Relaxed structures from a DFT study of one He atom in hydrogenated amorphous silicon carbonitride (SiCN:H) with 21% H (modelled as Si46N32C26H28)

They can include metastable forms, forms that only their symmetry keeps from distorting, and reference structures, such as a clean host or a free molecule. Many lattices were held, and may come from another functional. Learned potentials proposed many of the starting structures, and made any amorphous part.

A cell of the film with one added He (26 C, 28 H, 1 He, 32 N and 46 Si atoms), relaxed in r2SCAN+rVV10:
133
Lattice="11.1336 0.1343 0.0898 0.134 11.1444 -0.0813 0.0886 -0.0813 11.3627" pbc="T T T"
H 3.157 3.1 0.062
C 9.516 6.228 0.145
H 4.324 6.591 0.222
H 1.134 1.545 0.29
H 10.229 5.432 0.383
Si 7.752 5.88 0.414
H 8.557 1.41 0.514
C 10.947 10.074 0.482
C 4.792 10.615 0.472
Si 1.55 10.292 0.611
N 6.975 7.397 0.84
C 1.628 0.918 1.042
Si 3.489 1.033 0.999
Si 6.243 3.471 1.019
C 9.684 7.511 1.01
C 8.225 10.198 1.031
Si 6.657 11.14 1.116
Si 4.094 8.835 1.258
N 7.592 4.504 1.485
N 6.414 1.805 1.556
Si 8.011 8.494 1.631
Si 9.834 10.549 1.831
H 4.963 5.327 1.862
H 1.057 6.25 1.948
C 2.451 9.399 2.001
H 3.959 3.926 2.16
C 4.997 4.277 2.2
N 10.247 0.926 2.58
Si 10.114 7.22 2.684
N 4.813 8.211 2.746
N 6.308 10.838 2.719
Si 0.907 1.222 2.752
C 3.764 1.261 2.811
N 0.503 6.323 2.8
Si 5.549 1.228 2.996
Si 8.415 4.589 3.082
N 10.455 9.073 3.127
N 1.655 2.968 3.226
N 9.876 3.719 3.188
Si 3.237 10.686 3.323
N 8.828 6.25 3.396
Si 1.122 9.247 3.395
Si 5.866 9.432 3.464
C 7.542 8.64 3.624
Si 9.669 2.039 3.706
C 1.471 10.97 3.887
Si 5.531 4.532 4.04
Si 3.091 2.472 4.126
Si 0.31 3.73 4.092
N 3.022 6.13 4.078
H 10.07 9.295 4.057
H 8.146 9.444 4.059
Si 4.328 7.266 4.177
Si 1.368 6.526 4.258
Si 7.599 6.984 4.426
C 5.842 6.311 4.489
C 4.523 10.178 4.526
N 5.752 1.531 4.636
C 7.249 3.949 4.561
N 11.031 2.313 4.765
N 1.276 8.186 4.762
N 8.66 1.428 5.016
C 4.214 3.769 5.205
Si 7.144 2.199 5.304
C 0.934 5.111 5.431
Si 4.52 0.628 5.502
N 2.905 1.393 5.512
Si 2.91 5.034 5.47
H 5.791 6.155 5.582
Si 1.472 0.348 5.709
H 10.056 4.375 6.034
N 8.201 6.462 6.007
C 3.902 7.93 6.031
Si 10 2.003 6.076
H 6.419 8.889 6.109
Si 4.998 9.377 6.111
Si 7.794 4.756 6.242
Si 2.134 8.507 6.28
C 9.376 3.724 6.598
N 2.242 10.192 6.65
N 11.175 0.902 6.728
H 4.205 7.116 6.696
H 3.157 5.596 6.819
H 7.85 7.008 6.798
N 6.484 2.163 6.947
H 10.135 9.374 6.926
Si 5.288 3.457 7.018
C 5.024 11.01 7.032
Si 0.557 5.814 7.401
N 6.456 4.699 7.471
H 8.821 11.193 7.486
C 1.066 7.675 7.623
Si 6.308 0.733 7.945
Si 3.343 10.853 7.873
H 2.44 2.046 8.057
H 1.587 4.993 8.1
Si 10.806 9.085 8.227
Si 0.36 0.849 8.314
C 8.031 0.241 8.433
Si 9.78 3.864 8.35
N 4.38 3.151 8.461
N 10.274 5.53 8.535
H 1.726 7.572 8.507
C 2.163 1.134 8.592
H 3.563 3.749 8.588
N 10.447 2.309 8.816
N 3.933 9.787 9.091
N 11.121 10.65 9.057
N 8.335 3.516 9.214
Si 6.922 4.49 9.258
Si 8.816 1.852 9.401
C 9.62 8.339 9.48
N 5.626 0.873 9.579
Si 9.263 6.526 9.633
Si 8.337 9.838 9.646
H 2.368 1.317 9.651
H 3.226 9.388 9.703
C 7.351 6.124 9.926
N 6.672 9.244 9.932
Si 4.963 2.424 9.964
Si 5.278 10.386 10.046
H 3.772 7.611 10.366
Si 10.117 10.877 10.538
N 6.058 3.6 10.597
Si 6.349 7.626 10.627
H 0.818 7.497 10.719
H 2.288 9.784 10.735
C 9.376 1.434 11.081
Si 10.676 8.35 11.139
N 3.821 2.208 11.206
C 4.513 7.524 11.168
He 1.656 4.585 11.302
H 10.087 2.217 11.357

A cell of the film with one added He (26 C, 28 H, 1 He, 32 N and 46 Si atoms), relaxed in r2SCAN+rVV10:
133
Lattice="11.1336 0.1343 0.0898 0.134 11.1444 -0.0813 0.0886 -0.0813 11.3627" pbc="T T T"
H 3.158 3.091 0.062
C 9.529 6.236 0.203
H 4.327 6.584 0.221
H 1.165 1.539 0.264
H 8.781 1.614 0.348
H 10.245 5.448 0.459
Si 7.766 5.878 0.462
C 10.941 10.113 0.512
C 4.803 10.613 0.477
Si 1.558 10.288 0.608
N 6.993 7.412 0.853
C 1.644 0.916 1.026
Si 3.507 1.029 1.004
Si 6.252 3.473 1.028
C 8.248 10.244 1.038
C 9.684 7.531 1.051
Si 6.67 11.164 1.122
Si 4.104 8.829 1.246
N 7.608 4.492 1.52
N 6.423 1.813 1.559
Si 8.027 8.525 1.631
H 4.937 5.32 1.852
Si 9.842 10.603 1.881
H 1.034 6.229 1.964
C 2.463 9.387 1.983
H 3.948 3.9 2.124
C 4.979 4.267 2.18
N 10.26 0.972 2.696
Si 0.927 1.221 2.714
Si 10.104 7.23 2.726
N 4.816 8.211 2.733
N 6.312 10.849 2.72
C 3.778 1.274 2.816
N 0.493 6.338 2.821
Si 5.569 1.243 3.016
Si 8.428 4.557 3.147
N 10.456 9.089 3.158
N 1.586 2.911 3.286
N 9.884 3.684 3.347
Si 3.257 10.682 3.305
N 8.83 6.238 3.43
Si 1.134 9.243 3.388
Si 5.87 9.435 3.45
C 7.543 8.644 3.6
C 1.498 10.97 3.84
Si 9.742 2.021 3.95
Si 5.504 4.511 4.021
Si 3.067 2.447 4.148
N 3.013 6.121 4.069
H 10.097 9.323 4.096
H 8.142 9.433 4.069
Si 0.304 3.723 4.226
Si 4.319 7.259 4.154
Si 1.366 6.529 4.269
C 5.822 6.294 4.445
Si 7.569 6.993 4.404
C 4.533 10.171 4.516
C 7.207 3.95 4.575
N 5.779 1.524 4.663
N 1.29 8.19 4.765
N 11.056 2.396 5.077
N 8.683 1.419 5.2
C 4.188 3.754 5.201
Si 7.162 2.21 5.365
Si 4.527 0.618 5.5
N 2.904 1.358 5.518
Si 2.914 5.041 5.477
C 0.946 5.135 5.468
H 5.759 6.146 5.537
Si 1.468 0.285 5.671
H 9.866 4.534 5.916
N 8.09 6.544 6.025
C 3.917 7.904 6.02
H 6.42 8.897 6.093
Si 4.994 9.365 6.099
Si 7.693 4.833 6.252
Si 2.152 8.48 6.285
Si 10.006 2.008 6.372
C 9.247 3.877 6.535
N 11.124 0.582 6.625
N 2.3 10.154 6.63
H 4.245 7.091 6.672
H 3.189 5.592 6.824
H 7.658 7.1 6.767
N 6.455 2.172 6.992
Si 5.245 3.451 7.038
H 10.058 9.234 6.951
C 5.019 10.994 7.03
Si 0.592 5.789 7.417
H 8.755 11.108 7.439
N 6.377 4.722 7.501
C 1.079 7.645 7.632
Si 6.278 0.713 7.943
Si 3.347 10.837 7.864
H 2.364 2.022 8.027
H 1.618 4.968 8.119
Si 0.356 0.651 8.169
Si 9.673 3.956 8.241
Si 10.781 8.994 8.228
N 10.275 2.181 8.276
C 7.992 0.178 8.399
N 4.335 3.122 8.476
H 1.735 7.567 8.522
C 2.102 1.106 8.561
H 3.523 3.721 8.62
N 10.314 5.521 8.593
N 11.135 10.549 9.048
N 3.935 9.792 9.101
Si 8.774 1.799 9.226
N 8.319 3.487 9.173
Si 6.905 4.483 9.27
C 9.621 8.316 9.532
N 5.632 0.863 9.585
H 2.265 1.292 9.626
Si 9.281 6.509 9.692
H 3.228 9.388 9.71
Si 8.338 9.825 9.657
N 6.678 9.231 9.946
Si 4.957 2.411 9.966
C 7.376 6.096 9.961
Si 5.284 10.378 10.055
H 3.796 7.601 10.351
Si 10.148 10.865 10.51
N 6.058 3.588 10.598
Si 6.366 7.612 10.64
H 2.262 9.779 10.715
He 1.291 4.14 10.774
H 0.833 7.532 10.774
C 9.551 1.488 10.857
H 10.314 2.262 11
N 3.813 2.195 11.2
C 4.527 7.514 11.161
Si 10.68 8.37 11.187

A cell of the film with one added He (26 C, 28 H, 1 He, 32 N and 46 Si atoms), relaxed in r2SCAN+rVV10:
133
Lattice="11.1336 0.1343 0.0898 0.134 11.1444 -0.0813 0.0886 -0.0813 11.3627" pbc="T T T"
H 3.145 3.098 0.056
C 9.519 6.224 0.148
H 4.311 6.598 0.225
H 1.132 1.541 0.295
H 10.238 5.431 0.383
Si 7.755 5.875 0.418
H 8.559 1.406 0.519
C 10.948 10.07 0.486
C 4.793 10.615 0.479
Si 1.551 10.289 0.616
N 6.977 7.391 0.848
C 1.627 0.915 1.047
Si 3.488 1.033 1.003
Si 6.243 3.468 1.022
C 9.684 7.508 1.013
C 8.225 10.195 1.036
Si 6.658 11.138 1.122
Si 4.098 8.838 1.271
N 7.593 4.5 1.488
N 6.413 1.803 1.56
Si 8.011 8.491 1.637
Si 9.835 10.545 1.835
H 4.963 5.325 1.866
H 1.055 6.239 1.946
C 2.453 9.398 2.008
H 3.96 3.924 2.163
C 4.998 4.274 2.203
N 10.247 0.922 2.584
Si 10.115 7.216 2.687
N 6.311 10.838 2.726
Si 0.907 1.218 2.756
C 3.763 1.259 2.816
N 0.504 6.321 2.8
N 4.816 8.212 2.757
Si 5.549 1.227 3.001
Si 8.415 4.585 3.086
N 10.456 9.07 3.13
N 1.654 2.965 3.229
N 9.875 3.715 3.191
Si 3.237 10.685 3.329
N 8.828 6.247 3.399
Si 1.123 9.245 3.399
Si 5.87 9.433 3.473
C 7.545 8.637 3.631
Si 9.669 2.035 3.709
C 1.471 10.967 3.892
Si 5.531 4.528 4.044
Si 3.09 2.469 4.13
Si 0.308 3.727 4.095
N 3.022 6.128 4.076
H 10.071 9.291 4.06
H 8.15 9.439 4.066
Si 4.329 7.263 4.181
Si 1.368 6.523 4.256
Si 7.6 6.98 4.43
C 5.843 6.307 4.493
C 4.523 10.179 4.532
N 5.752 1.53 4.641
C 7.249 3.945 4.564
N 11.03 2.31 4.769
N 1.276 8.182 4.765
N 8.66 1.423 5.019
C 4.213 3.767 5.208
Si 7.145 2.194 5.308
C 0.93 5.108 5.428
Si 4.52 0.628 5.508
N 2.904 1.391 5.517
Si 2.906 5.031 5.466
H 5.791 6.15 5.586
Si 1.472 0.345 5.714
H 10.056 4.371 6.038
N 8.201 6.457 6.012
C 3.902 7.927 6.032
Si 10 1.999 6.079
H 6.418 8.887 6.114
Si 4.997 9.375 6.116
Si 7.793 4.751 6.248
Si 2.134 8.503 6.282
C 9.376 3.719 6.602
N 11.174 0.898 6.731
H 4.207 7.112 6.694
N 2.243 10.188 6.654
H 3.144 5.601 6.808
H 7.851 7.003 6.802
H 10.135 9.37 6.929
N 6.489 2.158 6.951
Si 5.289 3.45 7.021
C 5.024 11.008 7.037
Si 0.556 5.809 7.401
N 6.456 4.693 7.477
H 8.821 11.19 7.491
C 1.066 7.67 7.625
Si 3.343 10.85 7.878
Si 6.309 0.73 7.951
H 2.431 2.036 8.043
H 1.584 4.984 8.097
Si 10.806 9.081 8.23
Si 0.358 0.844 8.318
C 8.032 0.237 8.438
Si 9.781 3.86 8.354
N 4.379 3.133 8.459
N 10.273 5.527 8.537
H 1.724 7.567 8.51
C 2.161 1.132 8.592
H 3.528 3.683 8.568
N 10.447 2.305 8.82
He 4.032 6.038 8.879
N 3.933 9.786 9.097
N 11.121 10.645 9.06
N 8.337 3.514 9.22
Si 6.924 4.487 9.263
Si 8.817 1.848 9.406
C 9.62 8.335 9.483
N 5.63 0.868 9.588
H 2.37 1.326 9.648
Si 9.262 6.522 9.636
H 3.224 9.389 9.709
Si 8.337 9.835 9.65
C 7.35 6.122 9.932
N 6.672 9.241 9.939
Si 4.962 2.419 9.966
Si 5.279 10.383 10.053
H 3.77 7.646 10.393
Si 10.117 10.873 10.543
N 6.056 3.596 10.598
Si 6.349 7.625 10.638
H 0.819 7.492 10.723
H 2.288 9.782 10.739
C 9.376 1.43 11.086
Si 10.677 8.347 11.143
N 3.816 2.207 11.206
C 4.513 7.536 11.187
H 10.088 2.213 11.361

A cell of the film with one added He (26 C, 28 H, 1 He, 32 N and 46 Si atoms), relaxed in r2SCAN+rVV10:
133
Lattice="11.1336 0.1343 0.0898 0.134 11.1444 -0.0813 0.0886 -0.0813 11.3627" pbc="T T T"
C 9.148 1.782 0.094
H 3.043 3.224 0.122
Si 10.975 8.314 0.078
H 9.972 2.498 0.221
H 1.232 7.659 0.189
C 9.545 6.178 0.286
H 4.295 6.605 0.277
C 10.851 10.168 0.268
H 1.002 1.69 0.441
Si 7.751 5.939 0.436
C 4.627 10.677 0.454
Si 1.445 10.421 0.606
C 8.012 10.397 0.624
H 8.333 2.179 0.71
H 10.167 5.362 0.675
N 7.01 7.501 0.797
Si 9.495 0.225 1.047
Si 3.358 1.13 1.035
Si 6.136 3.548 1.007
Si 6.297 0.111 1.09
C 9.721 7.523 1.065
C 1.496 1.02 1.157
Si 3.998 8.869 1.23
N 6.277 1.876 1.526
N 7.503 4.552 1.486
Si 8.075 8.625 1.505
H 4.873 5.39 1.922
H 1.017 6.049 2.003
C 2.366 9.444 1.972
H 3.892 3.971 2.215
C 4.927 4.329 2.218
N 10.113 0.899 2.543
N 6.321 10.875 2.627
N 4.778 8.242 2.696
C 3.733 1.274 2.836
Si 10.135 7.192 2.769
Si 0.764 1.231 2.909
N 0.472 6.132 2.863
Si 5.517 1.244 3.004
Si 8.358 4.614 3.069
N 9.82 3.747 3.151
H 9.9 9.554 3.21
N 1.706 3.04 3.269
N 10.565 8.795 3.32
Si 3.19 10.691 3.305
N 8.795 6.249 3.369
Si 1.064 9.208 3.438
Si 5.862 9.464 3.375
C 7.58 8.721 3.509
Si 9.55 2.058 3.619
C 1.434 10.937 3.919
Si 0.307 3.773 4.018
Si 5.539 4.546 4.045
H 8.15 9.517 4.002
N 3.073 6.085 4.061
Si 4.359 7.262 4.125
Si 3.09 2.481 4.158
Si 1.417 6.473 4.261
C 5.886 6.333 4.423
Si 7.622 7.037 4.37
C 4.538 10.194 4.487
N 5.77 1.504 4.644
N 11.008 2.259 4.56
C 7.246 3.945 4.574
N 1.46 8.126 4.733
N 8.645 1.457 5.016
C 4.264 3.763 5.239
Si 7.129 2.204 5.333
C 0.983 5.051 5.448
Si 4.535 0.616 5.511
N 2.925 1.376 5.541
Si 2.961 5.013 5.463
H 5.84 6.209 5.519
Si 1.526 0.292 5.715
Si 10.049 1.999 5.966
N 8.213 6.476 5.965
C 4.075 7.909 5.976
H 6.546 8.976 5.985
Si 5.107 9.384 6.047
H 10.153 4.372 6.124
He 8.66 10.067 6.145
Si 7.835 4.768 6.234
Si 2.321 8.419 6.206
N 0.119 0.87 6.586
C 9.448 3.682 6.607
H 4.382 7.094 6.639
N 2.274 10.109 6.608
H 3.209 5.622 6.79
H 7.935 7.026 6.781
N 6.455 2.166 6.975
Si 5.291 3.493 7.032
H 10.146 8.535 6.959
C 5.049 10.969 7.045
Si 0.747 5.612 7.379
N 6.516 4.694 7.493
C 1.411 7.42 7.526
Si 3.328 10.782 7.846
Si 6.216 0.807 8.048
H 8.619 0.084 8.128
H 1.72 4.713 8.069
Si 11.116 8.646 8.077
H 2.352 1.972 8.188
Si 0.313 0.712 8.271
N 4.311 3.221 8.437
Si 9.832 3.751 8.384
H 2.07 7.373 8.412
H 3.452 3.769 8.473
C 2.109 1.003 8.632
N 10.446 5.387 8.58
N 11.153 10.339 8.643
C 7.867 0.451 8.847
N 10.397 2.126 8.923
N 3.819 9.679 9.063
N 8.405 3.545 9.317
Si 6.984 4.521 9.277
N 5.359 0.908 9.592
H 2.292 1.101 9.706
Si 8.826 1.895 9.681
C 10.417 8.021 9.679
H 3.06 9.338 9.651
Si 9.544 6.415 9.764
C 7.438 6.164 9.937
N 6.496 9.261 9.884
Si 4.823 2.509 9.973
Si 10.179 9.844 9.95
Si 5.078 10.384 10.035
Si 7.973 10.199 10.062
H 3.755 7.552 10.355
N 6.016 3.63 10.568
Si 6.322 7.638 10.601
H 2.283 10.034 10.746
N 3.691 2.327 11.241
C 4.485 7.515 11.171

A cell of the film with one added He (26 C, 28 H, 1 He, 32 N and 46 Si atoms), relaxed in r2SCAN+rVV10:
133
Lattice="11.1336 0.1343 0.0898 0.134 11.1444 -0.0813 0.0886 -0.0813 11.3627" pbc="T T T"
H 3.115 3.06 0.05
C 9.511 6.216 0.144
H 4.303 6.573 0.184
H 1.11 1.427 0.322
H 10.228 5.42 0.375
Si 7.746 5.871 0.413
H 8.593 1.384 0.516
C 10.957 10.05 0.478
C 4.79 10.595 0.486
Si 1.563 10.19 0.698
N 6.971 7.387 0.842
Si 3.485 1.003 1.004
Si 6.239 3.463 1.025
C 9.678 7.494 1.019
C 8.22 10.177 1.014
C 1.634 0.835 1.081
Si 6.654 11.124 1.119
Si 4.096 8.804 1.28
N 7.585 4.498 1.487
N 6.409 1.794 1.554
Si 8.009 8.478 1.635
Si 9.834 10.531 1.82
H 4.954 5.316 1.863
H 1.063 6.241 1.97
C 2.466 9.334 2.086
H 3.954 3.914 2.164
C 4.992 4.267 2.206
N 10.245 0.905 2.576
Si 10.112 7.204 2.693
N 6.325 10.831 2.729
Si 0.903 1.189 2.771
C 3.765 1.236 2.812
N 0.502 6.311 2.818
N 4.836 8.192 2.76
Si 5.55 1.216 2.995
Si 8.409 4.581 3.083
N 10.456 9.055 3.132
N 1.654 2.949 3.218
N 9.871 3.711 3.172
N 8.825 6.239 3.405
Si 1.118 9.219 3.435
Si 3.234 10.66 3.352
Si 5.878 9.424 3.473
C 7.55 8.631 3.634
Si 9.661 2.031 3.685
C 1.462 10.946 3.899
Si 5.525 4.526 4.045
Si 3.093 2.456 4.114
Si 0.308 3.72 4.081
N 3.018 6.131 4.096
H 10.056 9.283 4.054
H 8.157 9.432 4.068
Si 4.329 7.263 4.196
Si 1.362 6.516 4.281
Si 7.599 6.975 4.436
C 5.84 6.303 4.506
C 4.537 10.163 4.538
N 5.748 1.53 4.633
C 7.244 3.945 4.561
N 11.023 2.303 4.748
N 1.254 8.167 4.806
N 8.648 1.422 4.992
C 4.208 3.758 5.207
Si 7.14 2.196 5.299
C 0.933 5.093 5.44
Si 4.527 0.619 5.498
N 2.904 1.367 5.485
Si 2.908 5.023 5.479
H 5.79 6.139 5.598
Si 1.459 0.332 5.705
H 10.05 4.364 6.031
N 8.202 6.453 6.016
Si 9.981 1.99 6.052
C 3.9 7.929 6.054
H 6.424 8.877 6.135
Si 5.005 9.371 6.13
Si 7.789 4.748 6.243
Si 2.132 8.503 6.309
C 9.367 3.711 6.591
N 11.135 0.869 6.695
H 4.199 7.111 6.716
N 2.238 10.196 6.661
H 3.156 5.583 6.828
H 7.847 6.996 6.806
N 6.493 2.158 6.945
H 10.134 9.363 6.93
Si 5.289 3.448 7.021
C 5.035 11.012 7.034
Si 0.554 5.806 7.413
N 6.454 4.691 7.475
H 8.831 11.179 7.513
H 2.337 2.053 7.638
C 1.065 7.668 7.647
Si 3.344 10.912 7.849
Si 6.317 0.734 7.955
H 1.581 4.986 8.117
Si 10.808 9.084 8.231
Si 0.351 0.868 8.268
Si 9.766 3.859 8.344
C 2.16 1.28 8.388
C 8.035 0.238 8.451
N 4.387 3.139 8.464
H 3.494 3.621 8.54
N 10.261 5.523 8.531
H 1.714 7.563 8.539
N 10.438 2.308 8.802
N 11.152 10.661 9.038
N 3.877 9.885 9.122
N 8.328 3.509 9.222
Si 6.914 4.484 9.263
H 2.416 1.71 9.354
Si 8.817 1.845 9.407
C 9.616 8.34 9.488
N 5.643 0.874 9.595
Si 9.256 6.522 9.632
H 3.16 9.507 9.742
Si 8.343 9.842 9.683
C 7.344 6.12 9.927
N 6.66 9.243 9.932
Si 4.956 2.416 9.971
Si 5.269 10.394 10.055
He 1.926 0.101 10.203
H 3.773 7.647 10.364
Si 10.163 10.879 10.521
N 6.045 3.595 10.607
Si 6.343 7.624 10.63
H 0.8 7.459 10.726
H 2.336 9.469 10.925
C 9.406 1.429 11.08
Si 10.667 8.328 11.142
N 3.785 2.172 11.188
C 4.507 7.52 11.167
H 10.104 2.223 11.358

A cell of the film with one added He (26 C, 28 H, 1 He, 32 N and 46 Si atoms), relaxed in r2SCAN+rVV10:
133
Lattice="11.1336 0.1343 0.0898 0.134 11.1444 -0.0813 0.0886 -0.0813 11.3627" pbc="T T T"
H 3.153 3.138 0.059
C 9.515 6.267 0.136
H 4.325 6.631 0.214
H 1.135 1.587 0.283
H 10.229 5.471 0.374
Si 7.751 5.919 0.405
H 8.557 1.45 0.506
C 10.947 10.115 0.473
C 4.792 10.655 0.466
Si 1.55 10.332 0.602
N 6.974 7.437 0.832
C 1.627 0.958 1.035
Si 3.489 1.073 0.991
Si 6.241 3.511 1.011
C 9.683 7.551 1.001
C 8.225 10.238 1.024
Si 6.657 11.179 1.108
Si 4.093 8.875 1.249
N 6.412 1.844 1.548
N 7.59 4.545 1.477
Si 8.01 8.533 1.622
Si 9.834 10.589 1.823
H 4.962 5.368 1.855
H 1.057 6.283 1.938
C 2.451 9.44 1.993
H 3.957 3.967 2.152
C 4.996 4.317 2.192
N 10.247 0.965 2.574
Si 0.907 1.262 2.744
Si 10.115 7.259 2.675
N 4.813 8.25 2.737
N 6.307 10.878 2.711
C 3.763 1.301 2.803
N 0.503 6.362 2.79
Si 5.549 1.268 2.988
Si 8.414 4.629 3.074
N 10.456 9.112 3.118
N 1.654 3.008 3.22
N 9.875 3.759 3.182
Si 3.237 10.726 3.315
N 8.828 6.29 3.387
Si 1.122 9.287 3.386
Si 5.866 9.472 3.456
C 7.542 8.68 3.616
Si 9.668 2.079 3.699
C 1.47 11.01 3.878
Si 5.53 4.572 4.032
H 10.07 9.333 4.048
Si 3.091 2.511 4.119
Si 0.309 3.771 4.085
N 3.021 6.169 4.069
H 8.146 9.484 4.051
Si 1.368 6.566 4.248
Si 4.328 7.306 4.168
Si 7.599 7.024 4.417
C 5.842 6.351 4.48
C 4.522 10.218 4.519
N 5.752 1.571 4.629
C 7.248 3.989 4.553
N 11.03 2.352 4.758
N 1.276 8.225 4.753
N 8.659 1.468 5.009
C 4.213 3.811 5.197
Si 7.143 2.239 5.297
C 0.933 5.152 5.422
Si 4.52 0.668 5.494
N 2.904 1.432 5.505
Si 2.909 5.075 5.462
H 5.791 6.195 5.573
Si 1.471 0.388 5.701
H 10.055 4.415 6.026
N 8.202 6.502 5.998
C 3.902 7.97 6.022
Si 9.999 2.043 6.069
H 6.417 8.927 6.101
Si 4.997 9.417 6.103
Si 7.793 4.797 6.234
Si 2.134 8.546 6.271
C 9.375 3.764 6.591
N 2.242 10.232 6.641
N 11.174 0.942 6.72
H 4.205 7.156 6.687
H 3.157 5.638 6.81
H 7.85 7.048 6.788
N 6.483 2.204 6.94
H 10.135 9.414 6.917
Si 5.287 3.498 7.01
C 5.023 11.05 7.024
Si 0.556 5.854 7.393
N 6.455 4.739 7.463
H 8.686 0.089 7.56
C 1.066 7.715 7.615
Si 6.307 0.774 7.938
Si 3.342 10.893 7.866
H 2.44 2.085 8.048
H 1.585 5.032 8.091
Si 10.806 9.125 8.219
Si 0.359 0.889 8.306
Si 9.78 3.905 8.343
C 8.03 0.282 8.425
N 4.377 3.194 8.454
N 10.273 5.57 8.527
H 1.726 7.612 8.499
C 2.163 1.175 8.584
H 3.559 3.79 8.579
N 10.447 2.35 8.808
N 11.122 10.69 9.049
N 3.934 9.828 9.083
N 8.334 3.557 9.207
Si 6.921 4.531 9.25
Si 8.816 1.892 9.393
C 9.619 8.38 9.471
N 5.624 0.915 9.571
H 2.367 1.358 9.642
Si 9.262 6.566 9.624
Si 8.337 9.879 9.638
H 3.227 9.428 9.696
C 7.35 6.165 9.917
N 6.672 9.285 9.924
Si 4.96 2.466 9.956
Si 5.278 10.427 10.038
H 3.772 7.65 10.358
Si 10.117 10.918 10.529
N 6.057 3.641 10.589
Si 6.349 7.667 10.619
H 0.82 7.543 10.709
H 2.288 9.827 10.725
C 9.375 1.475 11.073
Si 10.675 8.391 11.13
N 3.82 2.248 11.199
He 1.704 4.703 11.167
C 4.512 7.565 11.161
H 10.085 2.258 11.349

A cell of the film with one added He (26 C, 28 H, 1 He, 32 N and 46 Si atoms), relaxed in r2SCAN+rVV10:
133
Lattice="11.3335 0.0023 -0.0803 0.0021 11.3326 0.0532 -0.0801 0.0533 11.3846" pbc="T T T"
C 6.945 3.208 0.138
H 10.337 8.058 0.116
N 0.338 1.192 0.211
H 0.268 5.036 0.402
Si 2.76 4.592 0.599
H 6.851 4.15 0.69
Si 10.511 4.102 0.82
He 2.088 8.184 0.846
H 2.691 10.924 0.816
H 8.464 5.573 1.017
C 2.547 2.887 1.054
N 7.07 0.033 1.274
N 4.903 1.448 1.332
N 9.191 1.546 1.354
Si 6.532 1.791 1.425
C 10.186 10.438 1.446
H 1.565 3.057 1.648
Si 10.872 1.141 1.651
C 9.095 4.984 1.694
N 11.218 3.068 1.969
Si 8.651 11.326 1.969
C 2.614 5.479 2.241
H 10.566 9.72 2.189
Si 3.737 2.197 2.326
H 9.603 5.727 2.343
H 1.66 6.03 2.259
H 3.388 6.251 2.372
H 6.575 8.219 2.431
N 7.041 2.59 2.829
H 1.965 0.656 2.878
N 2.979 0.775 2.899
Si 8.086 4.072 3.034
H 6.091 5.342 2.982
H 8.25 8.305 3.004
C 7.2 8.323 3.329
H 2.345 8.556 3.33
C 11.213 0.94 3.599
Si 10.936 2.848 3.625
N 4.224 3.365 3.624
C 6.768 5.126 3.837
C 8.295 11.259 3.77
Si 2.755 4.381 3.887
N 4.951 9.981 3.937
Si 7.875 1.771 4.14
Si 6.773 9.998 4.11
Si 3.782 11.309 4.249
C 9.166 3.173 4.277
N 2.521 8.489 4.332
C 1.327 3.315 4.54
Si 10.129 11.006 4.494
Si 6.923 6.931 4.573
Si 5.708 3.677 4.684
H 4.675 0.99 4.798
H 2.432 6.467 4.804
Si 4.222 8.654 4.859
N 10.863 9.388 4.881
Si 1.212 1.384 5.004
N 2.948 5.62 5.085
N 5.234 7.218 5.118
N 6.739 2.248 5.423
C 2.274 11.167 5.396
Si 1.343 9.271 5.458
N 8.322 7.243 5.665
N 6.944 10.079 5.836
N 10.499 4.756 5.943
Si 9.851 8.212 5.873
N 9.696 0.176 6.018
Si 9.022 3.921 6.013
Si 4.305 6.018 6.06
H 10.91 7.23 6.054
Si 0.646 3.857 6.221
N 5.154 4.531 6.167
H 10.586 5.576 6.532
C 0.471 2.024 6.648
C 4.094 9.271 6.552
Si 8.387 10.562 6.647
H 3.347 3.073 6.721
N 7.77 4.885 6.878
N 1.544 8.501 6.964
Si 5.688 10.037 7.026
Si 3.087 10.804 7.012
Si 10.193 1.44 7.071
Si 7.377 1.89 7.07
N 8.954 2.59 7.083
Si 8.397 6.427 7.255
H 1.628 5.824 7.368
C 9.165 9.093 7.441
Si 6.219 4.35 7.513
H 9.82 6.415 7.634
N 7.707 0.292 7.717
C 3.196 2.718 7.745
C 1.23 4.866 7.706
N 3.878 6.644 7.711
Si 3.077 8.252 7.659
C 4.645 11.366 7.895
Si 1.659 1.684 8.018
H 10.108 9.368 7.983
C 6.251 2.681 8.164
H 0.292 5.091 8.24
Si 4.648 1.779 8.336
C 1.771 11.169 8.307
N 6.231 9.249 8.494
N 7.75 7.009 8.742
C 10.315 0.824 8.837
Si 7.847 8.709 8.835
Si 0.119 10.783 8.834
Si 2.277 3.946 8.899
N 5.617 4.889 9.108
Si 8.659 0.163 9.163
H 6.999 6.493 9.194
Si 4.377 6.062 9.294
N 3.342 9.062 9.327
Si 4.883 9.992 9.277
H 7.104 1.639 9.559
C 1.294 2.56 9.623
Si 5.902 3.285 9.908
Si 2.146 10.204 9.911
N 4.61 2.082 10.084
Si 10.966 2.091 10.13
H 2.165 6.033 10.146
C 2.914 5.215 10.223
H 4.859 7.163 10.153
N 0.359 9.806 10.197
C 8.494 9.852 10.202
C 7.762 1.166 10.275
N 5.43 10.71 10.726
N 9.872 3.296 10.752
C 2.768 0.07 11.143
Si 7.097 10.946 11.071
Si 4.458 0.749 11.186
Si 1.851 1.689 11.185
Si 10.183 9.568 11.199
Si 8.499 2.419 11.327
